Relaxed structures from a DFT study of the ligand transfer O* + Hacnac → O-H* + acnac* (acnac = 4-iminopent-2-en-2-olate), which hands acnac to a top Zn atom (originally bonded to 3 O) on bare wurtzite ZnO(10-10)

They can include metastable forms and reference structures, such as a clean host or a free molecule. Learned potentials proposed many of the starting structures, and made any amorphous part.

A slab (C5H9NO65Zn64), relaxed in r2SCAN+rVV10 with the first 64 atoms held:
144
Lattice="12.232 0 0 -5.4269 10.9622 0 0 0 27.5" pbc="T T F"
O 2.527 0.332 6
O 8.643 0.332 6
O 4.228 3.072 6
O 10.344 3.072 6
O -0.187 5.813 6
O 5.929 5.813 6
O 1.514 8.554 6
O 7.63 8.554 6
Zn 0.992 1.289 6.344
Zn 7.108 1.289 6.344
Zn 2.693 4.03 6.344
Zn 8.809 4.03 6.344
Zn -1.722 6.77 6.344
Zn 4.394 6.77 6.344
Zn -0.02 9.511 6.344
Zn 6.096 9.511 6.344
Zn 3.892 1.382 6.815
Zn 10.008 1.382 6.815
Zn -0.522 4.123 6.815
Zn 5.593 4.123 6.815
Zn 1.179 6.863 6.815
Zn 7.295 6.863 6.815
Zn -3.236 9.604 6.815
Zn 2.88 9.604 6.815
O 5.562 0.35 6.964
O 11.678 0.35 6.964
O 1.147 3.091 6.964
O 7.263 3.091 6.964
O 2.848 5.832 6.964
O 8.964 5.832 6.964
O -1.566 8.572 6.964
O 4.55 8.572 6.964
O 3.349 1.715 8.765
O 9.465 1.715 8.765
O -1.066 4.455 8.765
O 5.05 4.455 8.765
O 0.635 7.196 8.765
O 6.751 7.196 8.765
O -3.779 9.936 8.765
O 2.336 9.936 8.765
Zn 6.102 0.01 8.878
Zn 12.218 0.01 8.878
Zn 1.687 2.75 8.878
Zn 7.803 2.75 8.878
Zn 3.389 5.491 8.878
Zn 9.505 5.491 8.878
Zn -1.026 8.231 8.878
Zn 5.09 8.231 8.878
Zn 3.021 0.02 9.675
Zn 9.136 0.02 9.675
Zn 4.722 2.76 9.675
Zn 10.838 2.76 9.675
Zn 0.307 5.501 9.675
Zn 6.423 5.501 9.675
Zn 2.008 8.242 9.675
Zn 8.124 8.242 9.675
O 0.285 1.722 9.758
O 6.401 1.722 9.758
O 1.986 4.463 9.758
O 8.102 4.463 9.758
O -2.428 7.203 9.758
O 3.688 7.203 9.758
O -0.727 9.944 9.758
O 5.389 9.944 9.758
O 2.493 0.344 11.564
O 8.596 0.351 11.554
Zn 0.823 1.395 11.636
Zn 6.914 1.39 11.642
O 4.207 3.106 11.568
O 10.309 3.09 11.557
Zn 2.523 4.138 11.647
Zn 8.626 4.131 11.64
O -0.215 5.833 11.558
O 5.895 5.833 11.552
Zn -1.895 6.877 11.637
Zn 4.222 6.868 11.641
O 1.474 8.572 11.557
O 7.593 8.558 11.556
Zn -0.202 9.618 11.642
Zn 5.926 9.6 11.631
Zn 3.892 1.39 12.429
Zn 9.999 1.379 12.424
Zn -0.525 4.123 12.435
Zn 1.184 6.86 12.439
Zn -3.246 9.58 12.445
Zn 2.871 9.603 12.431
O 11.666 0.346 12.534
O 7.253 3.08 12.545
Zn 5.605 4.149 12.483
O 8.975 5.822 12.535
Zn 7.3 6.842 12.472
O 4.537 8.577 12.548
O 5.55 0.343 12.573
O 1.143 3.088 12.56
O 2.849 5.83 12.573
O -1.568 8.57 12.555
O 9.469 1.697 14.343
O -1.071 4.468 14.346
O 6.756 7.163 14.334
O -3.779 9.936 14.345
Zn 12.218 0.02 14.445
O 3.355 1.725 14.352
O 5.083 4.468 14.392
O 0.626 7.207 14.35
O 2.338 9.936 14.352
Zn 6.091 0.002 14.521
Zn 7.791 2.75 14.475
Zn 1.679 2.752 14.509
Zn 3.41 5.49 14.527
Zn 9.47 5.519 14.481
Zn -1.062 8.228 14.498
Zn 5.109 8.21 14.46
Zn -1.226 2.664 14.942
Zn 0.485 5.397 14.946
Zn 2.187 8.125 14.95
Zn -2.226 10.873 14.921
Zn 3.902 10.854 14.946
Zn 4.913 2.661 14.96
Zn -4.016 8.159 15.125
Zn 6.557 5.429 15.245
O 0.303 1.694 15.33
O 6.44 1.693 15.34
O 2.018 4.447 15.329
O 8.156 4.415 15.296
O -2.423 7.195 15.329
O 3.731 7.201 15.33
O 5.446 9.913 15.332
O -0.709 9.914 15.357
H 6.464 8.04 16.988
H 7.055 9.635 16.982
N 7.276 8.649 17.079
O 6.455 6.142 17.163
H 8.078 4.021 17.527
H -2.261 9.275 17.544
C 7.377 5.917 17.999
C -4.043 8.249 18.019
C 7.637 4.508 18.408
C -2.992 9.243 18.364
C 8.215 6.96 18.489
H -3.41 10.245 18.481
H 6.693 4.001 18.613
H -3.236 6.698 19.189
H 8.31 4.426 19.259
H -2.462 8.962 19.271

A slab (C5H9NO65Zn64), relaxed in r2SCAN+rVV10 with the first 64 atoms held:
144
Lattice="12.232 0 0 -5.4269 10.9622 0 0 0 27.5" pbc="T T F"
O 2.527 0.332 6
O 8.643 0.332 6
O 4.228 3.072 6
O 10.344 3.072 6
O -0.187 5.813 6
O 5.929 5.813 6
O 1.514 8.554 6
O 7.63 8.554 6
Zn 0.992 1.289 6.344
Zn 7.108 1.289 6.344
Zn 2.693 4.03 6.344
Zn 8.809 4.03 6.344
Zn -1.722 6.77 6.344
Zn 4.394 6.77 6.344
Zn -0.02 9.511 6.344
Zn 6.096 9.511 6.344
Zn 3.892 1.382 6.815
Zn 10.008 1.382 6.815
Zn -0.522 4.123 6.815
Zn 5.593 4.123 6.815
Zn 1.179 6.863 6.815
Zn 7.295 6.863 6.815
Zn -3.236 9.604 6.815
Zn 2.88 9.604 6.815
O 5.562 0.35 6.964
O 11.678 0.35 6.964
O 1.147 3.091 6.964
O 7.263 3.091 6.964
O 2.848 5.832 6.964
O 8.964 5.832 6.964
O -1.566 8.572 6.964
O 4.55 8.572 6.964
O 3.349 1.715 8.765
O 9.465 1.715 8.765
O -1.066 4.455 8.765
O 5.05 4.455 8.765
O 0.635 7.196 8.765
O 6.751 7.196 8.765
O -3.779 9.936 8.765
O 2.336 9.936 8.765
Zn 6.102 0.01 8.878
Zn 12.218 0.01 8.878
Zn 1.687 2.75 8.878
Zn 7.803 2.75 8.878
Zn 3.389 5.491 8.878
Zn 9.505 5.491 8.878
Zn -1.026 8.231 8.878
Zn 5.09 8.231 8.878
Zn 3.021 0.02 9.675
Zn 9.136 0.02 9.675
Zn 4.722 2.76 9.675
Zn 10.838 2.76 9.675
Zn 0.307 5.501 9.675
Zn 6.423 5.501 9.675
Zn 2.008 8.242 9.675
Zn 8.124 8.242 9.675
O 0.285 1.722 9.758
O 6.401 1.722 9.758
O 1.986 4.463 9.758
O 8.102 4.463 9.758
O -2.428 7.203 9.758
O 3.688 7.203 9.758
O -0.727 9.944 9.758
O 5.389 9.944 9.758
O 2.493 0.343 11.564
O 8.596 0.351 11.554
Zn 0.823 1.395 11.636
Zn 6.914 1.39 11.642
O 4.206 3.105 11.568
O 10.309 3.09 11.557
Zn 2.523 4.138 11.647
Zn 8.626 4.131 11.64
O -0.215 5.834 11.557
O 5.894 5.833 11.552
Zn -1.895 6.878 11.638
Zn 4.222 6.868 11.641
O 1.474 8.572 11.557
O 7.593 8.557 11.556
Zn -0.202 9.618 11.642
Zn 5.926 9.6 11.631
Zn 3.892 1.389 12.43
Zn 9.999 1.378 12.424
Zn -0.525 4.123 12.434
Zn 1.184 6.86 12.439
Zn -3.246 9.579 12.447
Zn 2.871 9.603 12.431
O 11.666 0.346 12.535
O 7.253 3.08 12.544
Zn 5.605 4.148 12.481
O 8.974 5.822 12.535
Zn 7.299 6.842 12.473
O 4.537 8.577 12.548
O 5.55 0.343 12.573
O 1.143 3.087 12.56
O 2.849 5.831 12.572
O -1.568 8.57 12.556
O 9.469 1.696 14.342
O -1.07 4.469 14.345
O 6.755 7.161 14.334
O -3.78 9.934 14.347
Zn 12.219 0.021 14.447
O 3.354 1.724 14.351
O 5.081 4.467 14.389
O 0.626 7.207 14.35
O 2.338 9.936 14.352
Zn 6.091 0.002 14.521
Zn 7.791 2.748 14.475
Zn 1.679 2.753 14.509
Zn 3.41 5.491 14.526
Zn 9.471 5.52 14.481
Zn -1.062 8.229 14.5
Zn 5.109 8.21 14.459
Zn -1.228 2.665 14.942
Zn 0.485 5.397 14.947
Zn 2.186 8.124 14.95
Zn -2.227 10.872 14.922
Zn 3.902 10.853 14.946
Zn 4.912 2.659 14.959
Zn -4.017 8.157 15.129
Zn 6.557 5.424 15.239
O 0.302 1.695 15.329
O 6.439 1.693 15.339
O 2.018 4.447 15.329
O 8.158 4.414 15.294
O -2.423 7.195 15.33
O 3.732 7.201 15.33
O 5.446 9.913 15.333
O -0.708 9.915 15.357
H 6.452 8.005 16.98
H 7.018 9.608 16.977
N 7.255 8.626 17.076
O 6.443 6.119 17.164
H 8.077 4.009 17.528
H -2.301 9.293 17.559
C 7.364 5.898 18.001
C -4.068 8.234 18.025
C 7.631 4.491 18.409
C -3.03 9.238 18.38
C 8.196 6.946 18.494
H -3.461 10.233 18.513
H 6.69 3.977 18.61
H -3.258 6.689 19.198
H 8.303 4.411 19.262
H -2.493 8.951 19.281

A slab (C5H9NO65Zn64), relaxed in r2SCAN+rVV10 with the first 64 atoms held:
144
Lattice="12.232 0 0 -5.4269 10.9622 0 0 0 27.5" pbc="T T F"
O 2.527 0.332 6
O 8.643 0.332 6
O 4.228 3.072 6
O 10.344 3.072 6
O -0.187 5.813 6
O 5.929 5.813 6
O 1.514 8.554 6
O 7.63 8.554 6
Zn 0.992 1.289 6.344
Zn 7.108 1.289 6.344
Zn 2.693 4.03 6.344
Zn 8.809 4.03 6.344
Zn -1.722 6.77 6.344
Zn 4.394 6.77 6.344
Zn -0.02 9.511 6.344
Zn 6.096 9.511 6.344
Zn 3.892 1.382 6.815
Zn 10.008 1.382 6.815
Zn -0.522 4.123 6.815
Zn 5.593 4.123 6.815
Zn 1.179 6.863 6.815
Zn 7.295 6.863 6.815
Zn -3.236 9.604 6.815
Zn 2.88 9.604 6.815
O 5.562 0.35 6.964
O 11.678 0.35 6.964
O 1.147 3.091 6.964
O 7.263 3.091 6.964
O 2.848 5.832 6.964
O 8.964 5.832 6.964
O -1.566 8.572 6.964
O 4.55 8.572 6.964
O 3.349 1.715 8.765
O 9.465 1.715 8.765
O -1.066 4.455 8.765
O 5.05 4.455 8.765
O 0.635 7.196 8.765
O 6.751 7.196 8.765
O -3.779 9.936 8.765
O 2.336 9.936 8.765
Zn 6.102 0.01 8.878
Zn 12.218 0.01 8.878
Zn 1.687 2.75 8.878
Zn 7.803 2.75 8.878
Zn 3.389 5.491 8.878
Zn 9.505 5.491 8.878
Zn -1.026 8.231 8.878
Zn 5.09 8.231 8.878
Zn 3.021 0.02 9.675
Zn 9.136 0.02 9.675
Zn 4.722 2.76 9.675
Zn 10.838 2.76 9.675
Zn 0.307 5.501 9.675
Zn 6.423 5.501 9.675
Zn 2.008 8.242 9.675
Zn 8.124 8.242 9.675
O 0.285 1.722 9.758
O 6.401 1.722 9.758
O 1.986 4.463 9.758
O 8.102 4.463 9.758
O -2.428 7.203 9.758
O 3.688 7.203 9.758
O -0.727 9.944 9.758
O 5.389 9.944 9.758
O 7.592 8.583 11.542
O 2.493 0.345 11.554
O 8.601 0.35 11.558
Zn 0.819 1.383 11.642
Zn 6.924 1.392 11.644
O 4.185 3.086 11.56
O 10.303 3.093 11.555
Zn 2.507 4.129 11.643
Zn 8.625 4.133 11.637
O -0.222 5.824 11.559
O 5.911 5.847 11.568
Zn -1.9 6.87 11.64
Zn 4.226 6.877 11.641
O 1.48 8.575 11.556
Zn -0.199 9.619 11.644
Zn 5.917 9.615 11.645
Zn 3.879 1.371 12.449
Zn 10.005 1.38 12.427
Zn -0.524 4.113 12.437
Zn 5.589 4.124 12.414
Zn 1.172 6.865 12.435
Zn -3.229 9.581 12.446
Zn 2.883 9.596 12.435
O 2.841 5.831 12.548
O 8.953 5.823 12.545
Zn 7.311 6.902 12.47
O -1.557 8.558 12.547
O 5.554 0.352 12.562
O 11.665 0.353 12.554
O 1.14 3.08 12.566
O 7.253 3.09 12.559
O 4.546 8.567 12.569
O 9.46 1.724 14.342
O -1.082 4.451 14.348
O 5.05 4.454 14.335
O 0.634 7.201 14.348
O -3.767 9.937 14.305
O 2.329 9.933 14.348
O 3.348 1.707 14.368
O 6.8 7.24 14.37
Zn 6.084 0.007 14.511
Zn 1.68 2.741 14.518
Zn 7.793 2.753 14.498
Zn 3.374 5.486 14.482
Zn 9.481 5.516 14.474
Zn -1.063 8.226 14.506
Zn 5.107 8.223 14.52
Zn -5.422 10.954 14.489
Zn -1.212 2.644 14.948
Zn 4.9 2.648 14.95
Zn 6.597 5.427 14.884
Zn 3.877 10.879 14.936
Zn 0.467 5.397 14.952
Zn 2.191 8.126 14.954
Zn -2.256 10.856 15
O 0.311 1.686 15.344
O 6.436 1.702 15.336
O 2.007 4.446 15.323
O 8.117 4.444 15.343
O -2.404 7.167 15.328
O 3.725 7.169 15.336
Zn -3.972 8.234 15.27
O -0.7 9.917 15.328
O 5.409 9.936 15.313
H 7.999 5.372 17.073
O -4.212 9.049 17.085
H 4.676 5.782 17.232
H 12.093 0.232 17.433
H 8.514 6.996 17.364
N 7.792 6.292 17.464
H 5.965 4.579 17.577
C 6.918 9.099 17.723
C 6.545 6.647 17.776
C 5.537 5.542 17.864
C 6.148 7.956 18.015
C 6.469 10.444 18.2
H 5.143 8.102 18.386
H 5.417 10.45 18.478
H 5.17 5.453 18.889
H -5.17 10.705 19.082
